Relaxed structures: P4/nmm CaHCl(001) on R-3m Bi2Te2Se(0001)

8 cells of CaHCl(001) on 7 of Bi2Te2Se(0001), with [010] along [10-10]; the film is strained by −1.0% and −2.1% in the plane and +2.6% along its normal. The learned potential PET-MAD placed the film on the substrate, for up to three pairs of terminations. DFT then relaxed up to 6 Å on each side of the interface, with the rest of the substrate held and the rest of the film rigid, and the same atoms of each slab alone.

The interface (42 Bi, 48 Ca, 48 Cl, 48 H, 21 Se and 42 Te atoms), relaxed in r2SCAN+rVV10:
249
Lattice="0 7.4588 0 -15.0721 -3.7294 0 0 0 64" pbc="T T F"
Te -15.064 -3.725 7.102
Te -12.911 0.005 7.102
Te -8.604 0.005 7.102
Te -4.298 0.005 7.102
Te -10.757 3.734 7.102
Te -6.451 3.734 7.102
Te -2.145 3.734 7.102
Bi -12.913 -2.481 8.857
Bi -15.066 1.248 8.857
Bi -10.76 1.248 8.857
Bi -6.453 1.248 8.857
Bi -2.147 1.248 8.857
Bi -8.606 4.977 8.857
Bi -4.3 4.977 8.857
Se -15.068 -1.24 10.708
Se -10.761 -1.24 10.708
Se -6.455 -1.24 10.708
Se -12.914 2.49 10.708
Se -8.608 2.49 10.708
Se -4.302 2.49 10.708
Se -2.148 6.219 10.708
Bi -12.919 0 12.544
Bi -8.613 0 12.544
Bi -4.306 0 12.544
Bi 0 0 12.544
Bi -10.766 3.729 12.544
Bi -6.46 3.729 12.544
Bi -2.153 3.729 12.544
Te -12.919 -2.486 14.303
Te -10.766 1.243 14.303
Te -6.46 1.243 14.303
Te -2.153 1.243 14.303
Te -8.613 4.972 14.303
Te -4.306 4.972 14.303
Te 0 4.973 14.303
Te -10.766 -1.243 17.407
Te -6.46 -1.243 17.407
Te -12.919 2.486 17.407
Te -8.613 2.486 17.407
Te -4.306 2.486 17.407
Te 0 2.486 17.407
Te -2.153 6.216 17.407
Bi -12.919 0 19.166
Bi -8.613 0 19.166
Bi -4.306 0 19.166
Bi 0 0 19.166
Bi -10.766 3.729 19.166
Bi -6.46 3.729 19.166
Bi -2.153 3.729 19.166
Se -12.919 -2.486 21.013
Se -10.766 1.243 21.013
Se -6.46 1.243 21.013
Se -2.153 1.243 21.013
Se -8.613 4.972 21.013
Se -4.306 4.972 21.013
Se 0 4.973 21.013
Bi -10.766 -1.243 22.859
Bi -6.46 -1.243 22.859
Bi -12.919 2.486 22.859
Bi -8.613 2.486 22.859
Bi -4.306 2.486 22.859
Bi 0 2.486 22.859
Bi -2.153 6.216 22.859
Te -12.919 0 24.618
Te -8.613 0 24.618
Te -4.306 0 24.618
Te 0 0 24.618
Te -10.766 3.729 24.618
Te -6.46 3.729 24.618
Te -2.153 3.729 24.618
Te -12.919 -2.486 27.722
Te -10.766 1.243 27.722
Te -6.46 1.243 27.722
Te -2.153 1.243 27.722
Te -8.613 4.972 27.722
Te -4.306 4.972 27.722
Te 0 4.972 27.722
Bi -10.766 -1.243 29.481
Bi -6.46 -1.243 29.481
Bi -12.919 2.486 29.481
Bi -8.613 2.486 29.481
Bi -4.306 2.486 29.481
Bi 0 2.486 29.481
Bi -2.153 6.216 29.481
Se -12.929 -0.001 31.322
Se -8.616 0.005 31.325
Se -4.301 0.003 31.324
Se -15.063 3.726 31.32
Se -10.76 3.717 31.32
Se -6.462 3.715 31.321
Se -2.163 3.719 31.32
Bi -12.919 -2.503 33.163
Bi -10.77 1.22 33.154
Bi -6.46 1.22 33.152
Bi -2.152 1.22 33.155
Bi -8.614 4.96 33.171
Bi -4.309 4.959 33.17
Bi -0.006 4.954 33.16
Te -15.052 -1.258 34.899
Te -10.755 -1.261 34.919
Te -6.464 -1.262 34.925
Te -12.944 2.471 34.893
Te -8.623 2.472 34.879
Te -4.294 2.472 34.883
Te -2.173 6.198 34.916
Cl -12.184 0.605 38.04
Cl -8.416 0.599 38.041
Cl -4.65 0.6 38.039
Cl -0.88 0.607 38.04
Cl -12.182 4.346 38.042
Cl -0.882 4.344 38.041
Cl -8.415 4.353 38.044
Cl -4.65 4.351 38.044
Ca -14.069 -1.253 39.179
Ca -10.3 -1.253 39.178
Ca -6.532 -1.253 39.177
Ca -14.068 2.476 39.18
Ca -10.3 2.476 39.185
Ca -6.533 2.476 39.186
Ca -2.765 2.476 39.184
Ca -2.765 6.205 39.178
H -14.068 -3.118 40.503
H -12.185 -1.253 40.504
H -8.417 -1.253 40.506
H -14.069 0.611 40.502
H -10.3 0.612 40.503
H -6.532 0.613 40.503
H -2.764 0.612 40.503
H -12.184 2.476 40.502
H -8.416 2.476 40.501
H -4.649 2.476 40.501
H -0.881 2.476 40.502
H -10.3 4.34 40.504
H -6.532 4.34 40.504
H -2.764 4.34 40.503
H -4.648 6.206 40.506
H -0.88 6.206 40.503
Ca -12.184 0.611 41.825
Ca -8.416 0.61 41.825
Ca -4.648 0.61 41.825
Ca -0.88 0.611 41.825
Ca -12.184 4.341 41.825
Ca -8.416 4.342 41.825
Ca -4.648 4.342 41.825
Ca -0.88 4.341 41.825
Cl -14.068 -1.253 42.915
Cl -10.3 -1.253 42.915
Cl -6.532 -1.253 42.915
Cl -14.068 2.476 42.915
Cl -10.3 2.476 42.915
Cl -6.532 2.476 42.915
Cl -2.764 2.476 42.915
Cl -2.764 6.206 42.915
Cl -12.184 0.612 45.035
Cl -8.416 0.612 45.035
Cl -4.648 0.612 45.035
Cl -0.88 0.612 45.035
Cl -12.184 4.341 45.035
Cl -8.416 4.341 45.035
Cl -4.648 4.341 45.035
Cl -0.88 4.341 45.035
Ca -14.069 -1.253 46.127
Ca -10.3 -1.253 46.127
Ca -6.532 -1.253 46.127
Ca -14.069 2.476 46.127
Ca -10.3 2.476 46.127
Ca -6.532 2.476 46.127
Ca -2.764 2.476 46.127
Ca -2.764 6.206 46.127
H -14.068 -3.118 47.468
H -12.184 -1.253 47.467
H -8.416 -1.253 47.467
H -14.068 0.612 47.468
H -10.3 0.612 47.468
H -6.532 0.612 47.468
H -2.764 0.612 47.468
H -12.184 2.476 47.467
H -8.416 2.476 47.467
H -4.648 2.476 47.467
H -0.88 2.476 47.467
H -10.3 4.341 47.468
H -6.532 4.341 47.468
H -2.764 4.341 47.468
H -4.648 6.205 47.467
H -0.88 6.205 47.467
Ca -12.184 0.612 48.808
Ca -8.416 0.612 48.808
Ca -4.648 0.612 48.808
Ca -0.88 0.612 48.808
Ca -12.184 4.341 48.808
Ca -8.416 4.341 48.808
Ca -4.648 4.341 48.808
Ca -0.88 4.341 48.808
Cl -14.068 -1.253 49.9
Cl -10.3 -1.253 49.9
Cl -6.532 -1.253 49.9
Cl -14.068 2.476 49.9
Cl -10.3 2.476 49.9
Cl -6.532 2.476 49.9
Cl -2.764 2.476 49.9
Cl -2.764 6.206 49.9
Cl -12.184 0.612 52.02
Cl -8.416 0.612 52.02
Cl -4.648 0.612 52.02
Cl -0.88 0.612 52.02
Cl -12.184 4.341 52.02
Cl -8.416 4.341 52.02
Cl -4.648 4.341 52.02
Cl -0.88 4.341 52.02
Ca -14.07 -1.25 53.108
Ca -10.302 -1.25 53.108
Ca -6.534 -1.25 53.108
Ca -14.07 2.479 53.108
Ca -10.302 2.479 53.108
Ca -6.534 2.479 53.108
Ca -2.766 2.479 53.108
Ca -2.766 6.208 53.108
H -14.069 -3.115 54.44
H -12.185 -1.252 54.439
H -8.417 -1.252 54.439
H -14.069 0.615 54.44
H -10.302 0.615 54.44
H -6.533 0.615 54.44
H -2.765 0.615 54.44
H -12.185 2.478 54.439
H -8.417 2.478 54.439
H -4.649 2.478 54.439
H -0.881 2.478 54.439
H -10.302 4.344 54.44
H -6.533 4.344 54.44
H -2.765 4.344 54.44
H -4.649 6.207 54.439
H -0.881 6.207 54.439
Ca -12.182 0.615 55.764
Ca -8.414 0.615 55.764
Ca -4.646 0.615 55.764
Ca -0.878 0.615 55.764
Ca -12.182 4.344 55.764
Ca -8.414 4.344 55.764
Ca -4.646 4.344 55.764
Ca -0.878 4.344 55.764
Cl -14.067 -1.248 56.937
Cl -10.299 -1.248 56.937
Cl -6.53 -1.248 56.937
Cl -14.067 2.482 56.937
Cl -10.299 2.482 56.937
Cl -6.53 2.482 56.937
Cl -2.763 2.482 56.937
Cl -2.763 6.211 56.937

The strained slab of P4/nmm CaHCl(001) alone (48 Ca, 48 Cl and 48 H atoms), relaxed in r2SCAN+rVV10:
144
Lattice="0 7.4588 0 -15.0721 -3.7294 0 0 0 32" pbc="T T F"
Cl -12.188 0.617 6.53
Cl -8.419 0.614 6.528
Cl -4.651 0.616 6.529
Cl -0.883 0.616 6.529
Cl -12.185 4.346 6.53
Cl -8.418 4.345 6.532
Cl -4.65 4.345 6.53
Cl -0.883 4.347 6.529
Ca -14.069 -1.25 7.704
Ca -10.301 -1.249 7.705
Ca -6.533 -1.249 7.704
Ca -14.068 2.48 7.704
Ca -10.3 2.48 7.704
Ca -6.533 2.48 7.705
Ca -2.764 2.48 7.705
Ca -2.765 6.209 7.704
H -14.069 -3.116 9.029
H -12.187 -1.251 9.027
H -8.418 -1.251 9.029
H -14.071 0.613 9.029
H -10.301 0.612 9.029
H -6.533 0.612 9.03
H -2.765 0.613 9.028
H -12.187 2.476 9.028
H -8.418 2.477 9.028
H -4.649 2.478 9.029
H -0.883 2.478 9.026
H -10.3 4.343 9.029
H -6.53 4.343 9.031
H -2.766 4.341 9.029
H -4.652 6.208 9.026
H -0.882 6.208 9.028
Ca -12.184 0.613 10.359
Ca -8.416 0.613 10.362
Ca -4.647 0.613 10.359
Ca -0.88 0.613 10.36
Ca -12.184 4.342 10.36
Ca -8.416 4.342 10.36
Ca -4.65 4.342 10.358
Ca -0.88 4.343 10.359
Cl -14.069 -1.255 11.45
Cl -10.301 -1.255 11.45
Cl -6.533 -1.255 11.45
Cl -14.069 2.474 11.45
Cl -10.301 2.474 11.45
Cl -6.533 2.474 11.45
Cl -2.765 2.474 11.45
Cl -2.765 6.204 11.45
Cl -12.185 0.61 13.57
Cl -8.417 0.61 13.57
Cl -4.649 0.61 13.57
Cl -0.881 0.61 13.57
Cl -12.185 4.339 13.57
Cl -8.417 4.339 13.57
Cl -4.649 4.339 13.57
Cl -0.881 4.339 13.57
Ca -14.069 -1.255 14.662
Ca -10.301 -1.255 14.662
Ca -6.533 -1.255 14.662
Ca -14.069 2.475 14.662
Ca -10.301 2.475 14.662
Ca -6.533 2.475 14.662
Ca -2.765 2.475 14.662
Ca -2.765 6.204 14.662
H -14.069 -3.12 16.003
H -12.185 -1.255 16.002
H -8.417 -1.255 16.002
H -14.069 0.61 16.003
H -10.301 0.61 16.003
H -6.533 0.61 16.003
H -2.765 0.61 16.003
H -12.185 2.474 16.002
H -8.417 2.474 16.002
H -4.649 2.474 16.002
H -0.881 2.474 16.002
H -10.301 4.339 16.003
H -6.533 4.339 16.003
H -2.765 4.339 16.003
H -4.649 6.204 16.002
H -0.881 6.204 16.002
Ca -12.185 0.61 17.343
Ca -8.417 0.61 17.343
Ca -4.649 0.61 17.343
Ca -0.881 0.61 17.343
Ca -12.185 4.339 17.343
Ca -8.417 4.339 17.343
Ca -4.649 4.339 17.343
Ca -0.881 4.339 17.343
Cl -14.069 -1.255 18.434
Cl -10.301 -1.255 18.434
Cl -6.533 -1.255 18.434
Cl -14.069 2.474 18.434
Cl -10.301 2.474 18.434
Cl -6.533 2.474 18.434
Cl -2.765 2.474 18.434
Cl -2.765 6.204 18.434
Cl -12.185 0.61 20.555
Cl -8.417 0.61 20.555
Cl -4.649 0.61 20.555
Cl -0.881 0.61 20.555
Cl -12.185 4.339 20.555
Cl -8.417 4.339 20.555
Cl -4.649 4.339 20.555
Cl -0.881 4.339 20.555
Ca -14.071 -1.252 21.643
Ca -10.303 -1.252 21.643
Ca -6.535 -1.252 21.643
Ca -14.071 2.477 21.643
Ca -10.303 2.477 21.643
Ca -6.535 2.477 21.643
Ca -2.767 2.477 21.643
Ca -2.767 6.207 21.643
H -14.07 -3.116 22.974
H -12.186 -1.253 22.973
H -8.418 -1.253 22.973
H -14.07 0.613 22.974
H -10.302 0.613 22.974
H -6.534 0.613 22.974
H -2.766 0.613 22.974
H -12.186 2.476 22.973
H -8.418 2.476 22.973
H -4.65 2.476 22.973
H -0.882 2.476 22.973
H -10.302 4.342 22.974
H -6.534 4.342 22.974
H -2.766 4.342 22.974
H -4.65 6.205 22.973
H -0.882 6.205 22.973
Ca -12.183 0.613 24.299
Ca -8.415 0.613 24.299
Ca -4.647 0.613 24.299
Ca -0.879 0.613 24.299
Ca -12.183 4.342 24.299
Ca -8.415 4.342 24.299
Ca -4.647 4.342 24.299
Ca -0.879 4.343 24.299
Cl -14.067 -1.249 25.472
Cl -10.299 -1.249 25.472
Cl -6.531 -1.249 25.472
Cl -14.067 2.48 25.472
Cl -10.299 2.48 25.472
Cl -6.531 2.48 25.472
Cl -2.763 2.48 25.472
Cl -2.763 6.209 25.472
